Relaxed structures: Cmc21 K2Se3(010) on R-3m NaHoS2(10-14)

1 cell of K2Se3(010) on 2 of NaHoS2(10-14), with [001] along [1-210]; the film is strained by +4.5% and +3.8% in the plane and −2.6% along its normal. The learned potential PET-MAD placed the film on the substrate, for up to three pairs of terminations. DFT then relaxed up to 6 Å on each side of the interface, with the rest of the substrate held and the rest of the film rigid, and the same atoms of each slab alone.

The interface (14 Ho, 20 K, 14 Na, 28 S and 30 Se atoms), relaxed in r2SCAN+rVV10:
106
Lattice="7.8649 0 0 0 7.9703 0 0 0 57.6" pbc="T T F"
S 1.969 6.377 7.282
S 5.901 6.377 7.282
Na 0.003 4.295 7.409
Na 3.935 4.295 7.409
S 1.967 2.114 7.489
S 5.899 2.114 7.489
Ho 0.002 0.184 7.573
Ho 3.934 0.184 7.573
S 0 0.345 10.218
S 3.933 0.345 10.218
Ho 1.966 2.267 10.22
Ho 5.899 2.267 10.22
Na 1.965 6.213 10.209
Na 5.897 6.213 10.209
S 3.931 4.143 10.31
S 7.864 4.143 10.31
S 1.966 2.31 12.984
S 5.899 2.31 12.984
Na 0 0.209 13.059
Na 3.932 0.209 13.059
Ho 0 4.194 13.059
Ho 3.932 4.194 13.059
S 1.966 6.079 13.134
S 5.899 6.079 13.134
S 0 4.25 15.783
S 3.932 4.25 15.783
S 0 0.049 15.933
S 3.933 0.049 15.933
Na 1.966 2.15 15.858
Na 5.899 2.15 15.858
Ho 1.966 6.135 15.858
Ho 5.899 6.135 15.858
S 1.966 6.191 18.582
S 5.899 6.191 18.582
Ho 0 0.105 18.657
Ho 3.932 0.105 18.657
S 1.966 1.989 18.732
S 5.899 1.989 18.732
Na 0 4.09 18.657
Na 3.932 4.09 18.657
S 0.001 0.165 21.408
S 3.93 0.168 21.36
S 3.925 3.942 21.428
Ho 1.938 2.034 21.465
Ho 5.926 2.031 21.489
Na 1.917 6.048 21.53
Na 5.944 6.042 21.46
S 0.004 3.916 21.609
Ho 3.941 4.096 23.992
Na 3.922 7.922 24.077
S 2.026 2.146 24.199
S 5.829 2.163 24.235
S 5.893 5.87 24.295
Ho 0.003 4.037 24.383
S 2.011 5.826 24.538
Na 0.015 0.007 24.564
K 2.891 1.99 27.2
K 5.309 6.195 27.225
Se 0.047 3.963 27.401
Se 0.074 0.219 27.701
Se 6.572 2.117 28.145
Se 2.566 6.093 29.007
Se 3.936 4.184 29.509
Se 3.937 7.954 29.642
K 7.057 6.001 30.116
K 1.253 2.04 30.373
K 5.231 2.049 31.938
K 2.992 6.031 32.172
Se 0.044 4.146 32.787
Se 0.041 7.92 32.79
Se 6.514 6.032 33.305
Se 2.581 2.045 34.042
Se 3.982 0.162 34.557
Se 3.969 3.932 34.565
K 6.923 2.05 35.177
K 1.3 6.033 35.41
K 5.231 6.034 36.981
K 2.992 2.046 37.215
Se 0.044 0.161 37.83
Se 0.041 3.935 37.833
Se 6.514 2.047 38.348
Se 2.581 6.03 39.086
Se 3.982 4.147 39.6
Se 3.969 7.918 39.609
K 6.923 6.035 40.22
K 1.3 2.048 40.453
K 5.231 2.049 42.025
K 2.992 6.031 42.259
Se 0.044 4.146 42.874
Se 0.041 7.92 42.877
Se 6.514 6.032 43.392
Se 2.581 2.045 44.129
Se 3.982 0.162 44.644
Se 3.969 3.932 44.653
K 6.923 2.05 45.264
K 1.3 6.033 45.497
K 5.185 6.037 47.005
K 3.09 2.044 47.257
Se 0.038 0.153 47.986
Se 0.036 3.947 47.977
Se 6.522 2.051 48.485
Se 2.592 6.043 49.2
Se 3.974 4.157 49.69
Se 3.978 7.918 49.709
K 6.647 6.031 50.238
K 1.525 2.05 50.314

The strained slab of Cmc21 K2Se3(010) alone (20 K and 30 Se atoms), relaxed in r2SCAN+rVV10:
50
Lattice="7.8649 0 0 0 7.9703 0 0 0 38.4" pbc="T T F"
K 5.42 6.034 7.62
K 2.719 2.047 7.69
Se 0.039 0.172 8.22
Se 0.041 3.928 8.218
Se 6.498 2.051 8.681
Se 2.55 6.035 9.469
Se 3.962 4.15 9.964
Se 3.961 7.919 9.967
K 7.013 6.035 10.644
K 1.229 2.05 10.88
K 5.222 2.052 12.42
K 2.983 6.034 12.654
Se 0.035 4.149 13.269
Se 0.032 7.924 13.272
Se 6.505 6.035 13.787
Se 2.572 2.048 14.524
Se 3.973 0.166 15.039
Se 3.96 3.936 15.048
K 6.914 2.053 15.659
K 1.291 6.037 15.892
K 5.222 6.037 17.464
K 2.983 2.049 17.698
Se 0.035 0.164 18.313
Se 0.032 3.939 18.316
Se 6.505 2.05 18.831
Se 2.572 6.034 19.568
Se 3.973 4.151 20.083
Se 3.96 7.921 20.091
K 6.914 6.038 20.703
K 1.291 2.051 20.936
K 5.222 2.052 22.508
K 2.983 6.034 22.741
Se 0.035 4.149 23.356
Se 0.032 7.924 23.359
Se 6.505 6.035 23.874
Se 2.572 2.048 24.612
Se 3.973 0.166 25.127
Se 3.96 3.936 25.135
K 6.914 2.053 25.746
K 1.291 6.037 25.979
K 5.176 6.04 27.487
K 3.081 2.047 27.739
Se 0.029 0.156 28.469
Se 0.027 3.951 28.459
Se 6.513 2.054 28.967
Se 2.583 6.046 29.683
Se 3.965 4.161 30.172
Se 3.97 7.921 30.191
K 6.638 6.034 30.72
K 1.516 2.053 30.797

The interface (14 Ho, 20 K, 14 Na, 28 S and 30 Se atoms), relaxed in r2SCAN+rVV10:
106
Lattice="7.8649 0 0 0 7.9703 0 0 0 57.6" pbc="T T F"
S 1.969 6.377 6.833
S 5.901 6.377 6.833
S 1.967 2.114 7.04
S 5.899 2.114 7.04
Na 0.003 4.295 6.961
Na 3.935 4.295 6.961
Ho 0.002 0.184 7.125
Ho 3.934 0.184 7.125
S 0 0.345 9.77
S 3.933 0.345 9.77
Ho 1.966 2.267 9.772
Ho 5.899 2.267 9.772
Na 1.965 6.213 9.761
Na 5.897 6.213 9.761
S 3.931 4.143 9.862
S 7.864 4.143 9.862
S 1.966 2.31 12.535
S 5.899 2.31 12.535
Na 0 0.209 12.611
Na 3.932 0.209 12.611
Ho 0 4.194 12.611
Ho 3.932 4.194 12.611
S 1.966 6.079 12.686
S 5.899 6.079 12.686
S 0 4.25 15.334
S 3.932 4.25 15.334
Na 1.966 2.15 15.409
Na 5.899 2.15 15.409
Ho 1.966 6.135 15.409
Ho 5.899 6.135 15.409
S 0 0.049 15.485
S 3.933 0.049 15.485
S 1.966 6.191 18.133
S 5.899 6.191 18.133
Ho 0 0.105 18.208
Ho 3.932 0.105 18.208
Na 0 4.09 18.208
Na 3.932 4.09 18.208
S 1.966 1.989 18.283
S 5.899 1.989 18.283
S 7.861 0.167 20.907
S 3.937 0.17 20.953
Ho 1.987 2.043 21.016
Ho 5.88 2.039 21.033
S 0.007 3.956 20.972
Na 5.861 6.043 21.027
Na 2.016 6.051 21.069
S 3.934 3.922 21.191
Ho 7.856 4.106 23.546
S 1.831 2.11 23.677
Na 7.852 7.905 23.675
S 5.979 2.16 23.8
S 5.934 5.873 23.851
Ho 3.985 4.028 23.968
Na 3.972 7.942 23.972
S 1.939 5.804 24.167
Se 3.177 2.626 26.451
Se 4.179 0.546 26.99
Se 4.573 4.46 27.022
K 7.018 2.255 27.108
K 1.788 6.269 27.33
K 5.545 6.536 29.338
K 3.241 2.485 29.56
Se 0.363 0.596 29.914
Se 0.357 4.384 29.929
Se 6.851 2.489 30.432
Se 2.875 6.473 31.314
Se 4.26 0.393 31.845
Se 4.274 4.593 31.836
K 7.215 6.48 32.456
K 1.591 2.494 32.689
K 5.523 2.494 34.261
K 3.284 6.476 34.495
Se 0.333 0.396 35.113
Se 0.335 4.591 35.11
Se 6.806 6.477 35.628
Se 2.873 2.49 36.365
Se 4.274 0.608 36.88
Se 4.26 4.378 36.889
K 7.215 2.495 37.5
K 1.591 6.479 37.733
K 5.523 6.479 39.305
K 3.284 2.491 39.538
Se 0.335 0.606 40.154
Se 0.333 4.381 40.157
Se 6.806 2.492 40.672
Se 2.873 6.476 41.409
Se 4.26 0.393 41.932
Se 4.274 4.593 41.924
K 7.215 6.48 42.544
K 1.591 2.494 42.777
K 5.523 2.494 44.348
K 3.284 6.476 44.582
Se 0.333 0.396 45.2
Se 0.335 4.591 45.197
Se 6.806 6.477 45.715
Se 2.879 2.492 46.493
Se 4.251 0.604 47.053
Se 4.242 4.382 47.062
K 7.202 2.495 47.544
K 1.622 6.489 47.686
K 5.872 6.469 49.172
K 3.068 2.489 49.742
Se 0.364 0.574 50.098
Se 0.396 4.426 50.072
Se 7.052 2.515 50.761

The strained slab of Cmc21 K2Se3(010) alone (20 K and 30 Se atoms), relaxed in r2SCAN+rVV10:
50
Lattice="7.8649 0 0 0 7.9703 0 0 0 38.4" pbc="T T F"
Se 3.222 2.55 6.895
Se 4.284 0.573 7.683
Se 4.378 4.451 7.726
K 6.98 2.468 7.941
K 1.909 6.443 8.477
K 5.542 6.511 9.989
K 3.231 2.502 10.122
Se 0.328 0.619 10.683
Se 0.317 4.376 10.684
Se 6.803 2.494 11.204
Se 2.877 6.48 12.009
Se 4.256 0.399 12.526
Se 4.27 4.599 12.518
K 7.211 6.487 13.137
K 1.587 2.5 13.37
K 5.519 2.501 14.942
K 3.28 6.483 15.176
Se 0.329 0.402 15.794
Se 0.332 4.598 15.791
Se 6.802 6.484 16.309
Se 2.869 2.497 17.046
Se 4.27 0.614 17.561
Se 4.256 4.384 17.57
K 7.211 2.502 18.181
K 1.587 6.485 18.414
K 5.519 6.486 19.986
K 3.28 2.498 20.22
Se 0.332 0.612 20.835
Se 0.329 4.387 20.838
Se 6.802 2.499 21.353
Se 2.869 6.482 22.09
Se 4.256 0.399 22.613
Se 4.27 4.599 22.605
K 7.211 6.487 23.225
K 1.587 2.5 23.458
K 5.519 2.501 25.03
K 3.28 6.483 25.263
Se 0.329 0.402 25.881
Se 0.332 4.598 25.878
Se 6.802 6.484 26.396
Se 2.875 2.498 27.174
Se 4.247 0.61 27.734
Se 4.238 4.389 27.743
K 7.198 2.502 28.226
K 1.618 6.496 28.367
K 5.868 6.476 29.853
K 3.064 2.495 30.423
Se 0.36 0.581 30.779
Se 0.392 4.432 30.753
Se 7.048 2.521 31.442
